Relaxed crystal structures

(H3O)MgZr2(HSO4)(SO4)5·3H2O (P1), relaxed in r2SCAN+rVV10:
{"group": "P1", "cell": {"a": 5.087, "b": 9.815, "c": 10.776, "alpha": 77.78, "beta": 93.81, "gamma": 97.19}, "sites": [["Mg", "1a", 0.0337, 0.0256, 0.0094], ["Zr", "1a", 0.5473, 0.5337, 0.053], ["Zr", "1a", 0.9608, 0.1721, 0.4226], ["H", "1a", 0.0787, 0.8995, 0.2478], ["H", "1a", 0.1693, 0.5382, 0.7017], ["H", "1a", 0.1883, 0.7173, 0.6825], ["H", "1a", 0.4247, 0.6453, 0.6332], ["H", "1a", -0.0546, 0.1452, 0.7647], ["H", "1a", 0.0789, 0.0075, 0.7731], ["H", "1a", 0.3861, 0.7527, 0.304], ["H", "1a", 0.3588, 0.1749, 0.762], ["H", "1a", 0.519, 0.8366, 0.3985], ["H", "1a", 0.7672, -0.1119, 0.2255], ["S", "1a", 0.079, 0.5182, 0.2624], ["S", "1a", -0.0245, 0.3805, 0.9085], ["S", "1a", 0.5273, 0.3009, 0.5915], ["S", "1a", 0.4781, 0.8218, 0.9685], ["S", "1a", 0.4475, 0.1781, 0.2004], ["S", "1a", 0.9004, -0.1031, 0.5727], ["O", "1a", 0.0424, 0.3944, 0.7765], ["O", "1a", 0.0932, 0.6198, 0.3407], ["O", "1a", 0.0811, 0.8625, 0.684], ["O", "1a", -0.0726, 0.2347, 0.9747], ["O", "1a", 0.0551, -0.0437, 0.4536], ["O", "1a", 0.0927, 1.0953, 0.8046], ["O", "1a", 0.2002, 0.4538, -0.0246], ["O", "1a", 0.2032, 0.1891, 0.263], ["O", "1a", 0.2133, 0.8661, 0.9561], ["O", "1a", 0.3453, 0.4941, 0.2276], ["O", "1a", 0.3095, 0.2202, 0.5268], ["O", "1a", 0.236, 0.6345, 0.6504], ["O", "1a", 0.5422, 0.2176, 0.73], ["O", "1a", 0.5211, 0.7352, 0.0995], ["O", "1a", 0.3918, 0.0888, 0.1083], ["O", "1a", 0.4802, 0.442, 0.5845], ["O", "1a", 0.4746, 0.845, 0.3085], ["O", "1a", 0.5718, 0.3167, 0.1388], ["O", "1a", 0.5025, 0.7137, 0.89], ["O", "1a", 0.6796, 0.9414, 0.9383], ["O", "1a", 0.6391, 0.1215, 0.3047], ["O", "1a", 0.782, 0.2876, 0.5421], ["O", "1a", 0.745, 0.4595, -0.0866], ["O", "1a", 0.7057, 0.7809, 0.557], ["O", "1a", 0.9219, 0.5625, 0.1404], ["O", "1a", 0.7746, 0.026, 0.5824], ["O", "1a", 0.9379, 0.9248, 0.185], ["O", "1a", 0.9452, 0.3805, 0.3248]]}

MgZr(BO3)2 (R-3), relaxed in r2SCAN+rVV10:
{"group": "R-3", "cell": {"a": 4.744, "c": 15.087}, "sites": [["Mg", "3a", 0, 0, 0], ["Zr", "3b", 0, 0, 0.5], ["B", "6c", 0, 0, 0.2517], ["O", "18f", 0.0012, 0.2909, 0.2504]]}

MgZrO3 (R3c), relaxed in r2SCAN+rVV10:
{"group": "R3c", "cell": {"a": 5.278, "c": 14.184}, "sites": [["Mg", "6a", 0, 0, 0], ["Zr", "6a", 0, 0, 0.2122], ["O", "18b", 0.0323, 0.365, 0.2724]]}

MgZrO3 (R-3), relaxed in r2SCAN+rVV10:
{"group": "R-3", "cell": {"a": 5.325, "c": 14.066}, "sites": [["Mg", "6c", 0, 0, 0.3545], ["Zr", "6c", 0, 0, 0.1409], ["O", "18f", 0.3008, 0.0027, 0.2491]]}

MgZrO3 (R32), relaxed in r2SCAN+rVV10:
{"group": "R32", "cell": {"a": 5.289, "c": 14.312}, "sites": [["Mg", "6c", 0, 0, 0.1071], ["Zr", "6c", 0, 0, 0.396], ["O", "9d", 0.3023, 0, 0], ["O", "9e", 0.7043, 0, 0.5]]}

MgZr(PO4)2·4H2O (P-1), relaxed in r2SCAN+rVV10:
{"group": "P-1", "cell": {"a": 5.204, "b": 9.288, "c": 9.573, "alpha": 97.3, "beta": 91.56, "gamma": 90.49}, "sites": [["Mg", "1a", 0, 0, 0], ["Mg", "1e", 0.5, 0.5, 0], ["Zr", "2i", 0.2439, 0.753, 0.5094], ["H", "2i", 0.0594, 0.5938, 0.1268], ["H", "2i", 0.0849, 0.7671, 0.8309], ["H", "2i", 0.1843, 0.7419, 0.9836], ["H", "2i", 0.2161, 0.1423, 0.7991], ["H", "2i", 0.3074, 0.6698, 0.2012], ["H", "2i", 0.3304, 0.2448, 0.0385], ["H", "2i", 0.4405, 0.3177, 0.1843], ["H", "2i", 0.4369, 0.0582, 0.8687], ["P", "2i", 0.2357, 0.0467, 0.3179], ["P", "2i", 0.2698, 0.4427, 0.6792], ["O", "2i", 0.0315, 0.1649, 0.3503], ["O", "2i", 0.0204, 0.3866, 0.6022], ["O", "2i", 0.1667, 0.8138, 0.9171], ["O", "2i", 0.151, 0.9074, 0.377], ["O", "2i", 0.2315, 0.6346, 0.1086], ["O", "2i", 0.2375, 0.4531, 0.8382], ["O", "2i", 0.2679, 0.0137, 0.1595], ["O", "2i", 0.2711, 0.1092, 0.8868], ["O", "2i", 0.3399, 0.5939, 0.6391], ["O", "2i", 0.3449, 0.3369, 0.1003], ["O", "2i", 0.4918, 0.104, 0.3877], ["O", "2i", 0.4871, 0.3344, 0.6374]]}

MgZrN2 (I41/amd), relaxed in r2SCAN+rVV10:
{"group": "I4_1/amd", "origin": 2, "cell": {"a": 4.452, "c": 9.176}, "sites": [["Mg", "4a", 0, 0.75, 0.125], ["Zr", "4b", 0, 0.25, 0.375], ["N", "8e", 0, 0.25, 0.1343]]}

Na6MgZr3Si2O8(PO4)4 (P1), relaxed in r2SCAN+rVV10:
{"group": "P1", "cell": {"a": 8.971, "b": 9.009, "c": 8.958, "alpha": 59.8, "beta": 89.31, "gamma": 60}, "sites": [["Na", "1a", 0, 0, 0], ["Na", "1a", 0.0954, 0.5218, 0.2287], ["Na", "1a", 0.4036, 0.8515, 0.2243], ["Na", "1a", 0.5029, 0.9847, 0.5187], ["Na", "1a", 0.6252, 0.1052, 0.7697], ["Na", "1a", 0.8941, 0.4871, 0.7635], ["Mg", "1a", 0.6532, 0.7015, 0.9415], ["Zr", "1a", 0.1547, 0.7025, 0.4437], ["Zr", "1a", 0.361, 0.2866, 0.0601], ["Zr", "1a", 0.8587, 0.2876, 0.5556], ["Si", "1a", 0.258, 0.1897, 0.754], ["Si", "1a", 0.7566, 0.7958, 0.241], ["P", "1a", 0.0431, 0.2105, 0.23], ["P", "1a", 0.4718, 0.4808, 0.2639], ["P", "1a", 0.5458, 0.5135, 0.7325], ["P", "1a", 0.9655, 0.7862, 0.7637], ["O", "1a", 0.0417, 0.7811, 0.6096], ["O", "1a", 0.0761, 0.1914, 0.7364], ["O", "1a", 0.094, 0.0121, 0.2442], ["O", "1a", 0.1146, 0.5872, 0.9451], ["O", "1a", 0.2142, 0.4146, 0.5817], ["O", "1a", 0.2208, 0.2003, 0.2524], ["O", "1a", 0.2838, 0.6482, 0.2541], ["O", "1a", 0.2777, 0.1967, 0.933], ["O", "1a", 0.4065, 0.6447, 0.5441], ["O", "1a", 0.4395, 0.3397, 0.2411], ["O", "1a", 0.4351, 0.0061, 0.7632], ["O", "1a", 0.4745, 0.4028, 0.8778], ["O", "1a", 0.5345, 0.5973, 0.1224], ["O", "1a", 0.5754, 0.9836, 0.2347], ["O", "1a", 0.5808, 0.6474, 0.7578], ["O", "1a", 0.6092, 0.3407, 0.4566], ["O", "1a", 0.7427, 0.7938, 0.065], ["O", "1a", 0.7265, 0.3317, 0.7505], ["O", "1a", 0.7918, 0.7978, 0.74], ["O", "1a", 0.7901, 0.5804, 0.4197], ["O", "1a", 0.8973, 0.4045, 0.0527], ["O", "1a", 0.9289, 0.8075, 0.2703], ["O", "1a", 0.9282, 0.9759, 0.7573], ["O", "1a", 0.9821, 0.2084, 0.3932]]}

MgZr(SO4)3 (R-3), relaxed in r2SCAN+rVV10:
{"group": "R-3", "cell": {"a": 8.584, "c": 22.589}, "sites": [["Mg", "6c", 0, 0, 0.1459], ["Zr", "6c", 0, 0, 0.3577], ["S", "18f", 0.2864, 0.0035, 0.2466], ["O", "18f", 0.1551, -0.0629, 0.1993], ["O", "18f", 0.2256, 0.1537, 0.0963], ["O", "18f", 0.1985, 0.0077, 0.3036], ["O", "18f", -0.0133, -0.2023, 0.4103]]}
